Relaxed structures from a DFT study of Mo((CH3)3CN)(NH) adsorbed on Mo/N-terminated β-Mo2N(001)

They can include metastable forms and reference structures, such as a clean host or a free molecule. Learned potentials proposed many of the starting structures, and made any amorphous part.

A slab (C4H10Mo73N38), relaxed in rev-vdW-DF2 with the first 72 atoms held:
125
Lattice="12.0037 0 0 -3.0009 9.0027 0 0 0 27.5" pbc="T T F"
Mo 1.511 1.5 6
Mo 7.512 1.5 6
Mo -1.49 4.501 6
Mo 4.511 4.501 6
Mo 1.51 7.502 6
Mo 7.512 7.502 6
N 0.01 0 6.094
N 6.012 0 6.094
N 3.011 3.001 6.094
N 9.013 3.001 6.094
N 0.01 6.002 6.094
N 6.012 6.002 6.094
Mo 4.511 1.5 6.189
Mo 10.513 1.5 6.189
Mo 1.511 4.501 6.189
Mo 7.512 4.501 6.189
Mo -1.49 7.502 6.189
Mo 4.511 7.502 6.189
Mo 3.011 0 7.997
Mo 9.013 0 7.997
Mo 0.01 3.001 7.997
Mo 6.012 3.001 7.997
Mo 3.011 6.002 7.997
Mo 9.013 6.002 7.997
N 1.511 1.5 8.091
N 7.512 1.5 8.091
N -1.49 4.501 8.091
N 4.511 4.501 8.091
N 1.51 7.502 8.091
N 7.512 7.502 8.091
Mo 0.01 0 8.185
Mo 6.012 0 8.185
Mo 3.011 3.001 8.185
Mo 9.013 3.001 8.185
Mo 0.01 6.002 8.185
Mo 6.012 6.002 8.185
Mo 4.511 1.5 9.993
Mo 10.513 1.5 9.993
Mo 1.511 4.501 9.993
Mo 7.512 4.501 9.993
Mo -1.49 7.502 9.993
Mo 4.511 7.502 9.993
N 3.011 0 10.088
N 9.013 0 10.088
N 0.01 3.001 10.088
N 6.012 3.001 10.088
N 3.011 6.002 10.088
N 9.013 6.002 10.088
Mo 1.511 1.5 10.182
Mo 7.512 1.5 10.182
Mo -1.49 4.501 10.182
Mo 4.511 4.501 10.182
Mo 1.51 7.502 10.182
Mo 7.512 7.502 10.182
Mo 0.01 0 11.99
Mo 6.012 0 11.99
Mo 3.011 3.001 11.99
Mo 9.013 3.001 11.99
Mo 0.01 6.002 11.99
Mo 6.012 6.002 11.99
N 4.511 1.5 12.084
N 10.513 1.5 12.084
N 1.511 4.501 12.084
N 7.512 4.501 12.084
N -1.49 7.502 12.084
N 4.511 7.502 12.084
Mo 3.011 0 12.178
Mo 9.013 0 12.178
Mo 0.01 3.001 12.178
Mo 6.012 3.001 12.178
Mo 3.011 6.002 12.178
Mo 9.013 6.002 12.178
N 5.999 0.009 14.042
N 9.028 2.982 14.047
N 6.025 5.991 14.043
N -2.989 9 14.05
Mo 7.485 1.498 14.116
N 2.998 3.022 14.052
Mo 4.538 4.509 14.136
N 0.009 6.008 14.057
Mo 1.509 7.534 14.139
Mo 7.517 7.471 14.118
Mo 1.494 1.51 14.159
Mo 4.511 1.523 14.248
Mo -1.479 4.489 14.159
Mo 4.509 7.499 14.245
Mo 10.554 1.529 14.256
Mo 1.471 4.474 14.257
Mo 7.515 4.476 14.253
Mo -1.49 7.505 14.261
Mo 3.009 0.008 15.981
Mo 0.027 3.018 15.975
Mo 3.016 2.964 16.039
Mo 6.015 2.998 15.976
Mo 9.02 3.033 16.044
Mo -0.024 5.999 16.048
Mo 9.017 6.001 15.974
Mo 0.038 0.012 16.051
Mo 9.026 0.004 16.079
Mo 2.998 5.997 16.114
Mo 5.917 6.071 16.104
Mo 3.09 8.915 16.102
N 7.5 1.552 16.234
N 7.577 7.466 16.233
N 1.504 1.517 16.348
N 4.522 4.443 16.265
N -1.478 4.493 16.349
N 1.44 7.535 16.265
Mo 4.524 7.512 17.854
N 5.868 8.849 18.136
N 3.191 6.19 18.168
H 11.476 0.735 18.317
H 9.756 2.453 18.305
H 2.66 5.671 18.872
C 11.039 0.239 19.213
C 9.256 2.023 19.201
H 8.176 2.225 19.151
H 8.24 8.162 19.168
C 9.525 0.509 19.253
H 11.551 0.666 20.089
H 9.679 2.541 20.076
H 7.856 0.115 20.597
H 6.124 7.851 20.604
C 5.941 8.936 20.557
H 9.399 0.397 21.445

A slab (C4H10Mo73N38), relaxed in rev-vdW-DF2 with the first 72 atoms held:
125
Lattice="12.0037 0 0 -3.0009 9.0027 0 0 0 27.5" pbc="T T F"
Mo 1.511 1.5 6
Mo 7.512 1.5 6
Mo -1.49 4.501 6
Mo 4.511 4.501 6
Mo 1.51 7.502 6
Mo 7.512 7.502 6
N 0.01 0 6.094
N 6.012 0 6.094
N 3.011 3.001 6.094
N 9.013 3.001 6.094
N 0.01 6.002 6.094
N 6.012 6.002 6.094
Mo 4.511 1.5 6.189
Mo 10.513 1.5 6.189
Mo 1.511 4.501 6.189
Mo 7.512 4.501 6.189
Mo -1.49 7.502 6.189
Mo 4.511 7.502 6.189
Mo 3.011 0 7.997
Mo 9.013 0 7.997
Mo 0.01 3.001 7.997
Mo 6.012 3.001 7.997
Mo 3.011 6.002 7.997
Mo 9.013 6.002 7.997
N 1.511 1.5 8.091
N 7.512 1.5 8.091
N -1.49 4.501 8.091
N 4.511 4.501 8.091
N 1.51 7.502 8.091
N 7.512 7.502 8.091
Mo 0.01 0 8.185
Mo 6.012 0 8.185
Mo 3.011 3.001 8.185
Mo 9.013 3.001 8.185
Mo 0.01 6.002 8.185
Mo 6.012 6.002 8.185
Mo 4.511 1.5 9.993
Mo 10.513 1.5 9.993
Mo 1.511 4.501 9.993
Mo 7.512 4.501 9.993
Mo -1.49 7.502 9.993
Mo 4.511 7.502 9.993
N 3.011 0 10.088
N 9.013 0 10.088
N 0.01 3.001 10.088
N 6.012 3.001 10.088
N 3.011 6.002 10.088
N 9.013 6.002 10.088
Mo 1.511 1.5 10.182
Mo 7.512 1.5 10.182
Mo -1.49 4.501 10.182
Mo 4.511 4.501 10.182
Mo 1.51 7.502 10.182
Mo 7.512 7.502 10.182
Mo 0.01 0 11.99
Mo 6.012 0 11.99
Mo 3.011 3.001 11.99
Mo 9.013 3.001 11.99
Mo 0.01 6.002 11.99
Mo 6.012 6.002 11.99
N 4.511 1.5 12.084
N 10.513 1.5 12.084
N 1.511 4.501 12.084
N 7.512 4.501 12.084
N -1.49 7.502 12.084
N 4.511 7.502 12.084
Mo 3.011 0 12.178
Mo 9.013 0 12.178
Mo 0.01 3.001 12.178
Mo 6.012 3.001 12.178
Mo 3.011 6.002 12.178
Mo 9.013 6.002 12.178
N 5.998 0.009 14.045
N 9.014 2.998 14.03
N 6.009 6.007 14.023
N -2.978 8.998 14.048
Mo 7.52 1.52 14.13
N 3.008 3.001 14.052
Mo 4.519 4.517 14.114
Mo 10.495 4.492 14.128
N 0.013 6.003 14.053
Mo 7.51 7.484 14.121
Mo 1.52 1.493 14.162
Mo 4.463 1.461 14.237
Mo -1.448 7.538 14.241
Mo 1.501 7.508 14.165
Mo 10.508 1.492 14.259
Mo 1.515 4.506 14.263
Mo 7.517 4.503 14.257
Mo 4.509 7.513 14.256
Mo 0.015 0.032 16.039
Mo 3.008 0.002 15.987
Mo 0.028 3 15.97
Mo 2.986 2.986 16.049
Mo 0.029 6.009 16.05
Mo 3.001 6.008 15.977
Mo 2.997 8.985 16.034
Mo 6.002 8.993 15.978
Mo 6.106 3.109 16.103
Mo 8.92 5.897 16.087
N 7.491 1.456 16.245
Mo 9.006 3.015 16.186
N -1.431 4.498 16.242
N 4.449 4.505 16.226
Mo 6.035 5.988 16.164
N 7.537 7.544 16.228
N 1.519 1.489 16.354
N 1.494 7.518 16.35
Mo 7.467 4.482 17.934
N 8.837 3.189 18.241
N 6.195 5.888 18.22
H 5.404 8.536 18.213
H 3.654 6.811 18.47
H 9.446 2.792 18.961
H 7.039 8.333 18.967
C 5.961 8.169 19.108
C 5.654 6.675 19.319
C 4.135 6.456 19.404
H 3.905 5.388 19.529
H 5.609 8.778 19.956
H 3.696 7.021 20.241
C 6.319 6.207 20.626
H 7.409 6.362 20.574
H 6.12 5.134 20.785
H 5.934 6.758 21.497

A slab (C4H10Mo73N38), relaxed in rev-vdW-DF2 with the first 72 atoms held:
125
Lattice="12.0037 0 0 -3.0009 9.0027 0 0 0 27.5" pbc="T T F"
Mo 1.511 1.5 6
Mo 7.512 1.5 6
Mo -1.49 4.501 6
Mo 4.511 4.501 6
Mo 1.51 7.502 6
Mo 7.512 7.502 6
N 0.01 0 6.094
N 6.012 0 6.094
N 3.011 3.001 6.094
N 9.013 3.001 6.094
N 0.01 6.002 6.094
N 6.012 6.002 6.094
Mo 4.511 1.5 6.189
Mo 10.513 1.5 6.189
Mo 1.511 4.501 6.189
Mo 7.512 4.501 6.189
Mo -1.49 7.502 6.189
Mo 4.511 7.502 6.189
Mo 3.011 0 7.997
Mo 9.013 0 7.997
Mo 0.01 3.001 7.997
Mo 6.012 3.001 7.997
Mo 3.011 6.002 7.997
Mo 9.013 6.002 7.997
N 1.511 1.5 8.091
N 7.512 1.5 8.091
N -1.49 4.501 8.091
N 4.511 4.501 8.091
N 1.51 7.502 8.091
N 7.512 7.502 8.091
Mo 0.01 0 8.185
Mo 6.012 0 8.185
Mo 3.011 3.001 8.185
Mo 9.013 3.001 8.185
Mo 0.01 6.002 8.185
Mo 6.012 6.002 8.185
Mo 4.511 1.5 9.993
Mo 10.513 1.5 9.993
Mo 1.511 4.501 9.993
Mo 7.512 4.501 9.993
Mo -1.49 7.502 9.993
Mo 4.511 7.502 9.993
N 3.011 0 10.088
N 9.013 0 10.088
N 0.01 3.001 10.088
N 6.012 3.001 10.088
N 3.011 6.002 10.088
N 9.013 6.002 10.088
Mo 1.511 1.5 10.182
Mo 7.512 1.5 10.182
Mo -1.49 4.501 10.182
Mo 4.511 4.501 10.182
Mo 1.51 7.502 10.182
Mo 7.512 7.502 10.182
Mo 0.01 0 11.99
Mo 6.012 0 11.99
Mo 3.011 3.001 11.99
Mo 9.013 3.001 11.99
Mo 0.01 6.002 11.99
Mo 6.012 6.002 11.99
N 4.511 1.5 12.084
N 10.513 1.5 12.084
N 1.511 4.501 12.084
N 7.512 4.501 12.084
N -1.49 7.502 12.084
N 4.511 7.502 12.084
Mo 3.011 0 12.178
Mo 9.013 0 12.178
Mo 0.01 3.001 12.178
Mo 6.012 3.001 12.178
Mo 3.011 6.002 12.178
Mo 9.013 6.002 12.178
N 8.999 3.01 14.042
N 0.025 5.983 14.046
N -2.977 8.992 14.043
N 6.011 0.006 14.057
Mo 1.515 1.468 14.12
Mo 7.511 1.532 14.14
N 3.013 2.998 14.051
Mo 10.486 4.499 14.114
N 5.999 6.023 14.051
Mo 7.539 7.51 14.135
Mo 10.511 1.497 14.245
Mo 4.496 4.511 14.158
Mo 7.512 4.524 14.248
Mo 1.521 7.49 14.16
Mo 4.511 1.503 14.261
Mo 1.551 4.53 14.256
Mo -1.487 7.478 14.253
Mo 4.472 7.475 14.257
Mo 3.015 0 15.976
Mo 3.039 3.012 16.05
Mo 6.009 3.009 15.981
Mo 0.019 6.033 16.045
Mo 3.028 6.019 15.976
Mo 6.016 5.964 16.039
Mo 9.015 5.999 15.975
Mo 2.978 9 16.048
Mo 11.92 0.071 16.104
Mo 9.09 2.911 16.101
Mo 0.022 3.007 16.079
Mo 5.999 8.997 16.114
N 1.575 1.466 16.236
N -1.504 4.552 16.23
N 7.441 1.533 16.266
N 4.504 4.517 16.349
N 7.523 7.444 16.263
N 1.523 7.495 16.348
Mo 10.527 1.509 17.854
N -0.144 2.858 18.136
N 9.191 0.189 18.168
H 0.747 5.471 18.272
H 2.454 3.742 18.354
H 5.642 8.691 18.871
H -0.863 5.262 19.073
H 2.198 2.198 19.246
C 0.214 5.061 19.161
C 1.996 3.279 19.255
C 0.483 3.549 19.253
H 0.611 5.598 20.037
H 2.488 3.732 20.13
H 0.045 1.92 20.632
C -0.134 3.004 20.555
H 10.783 3.189 20.564
H 0.303 3.486 21.443
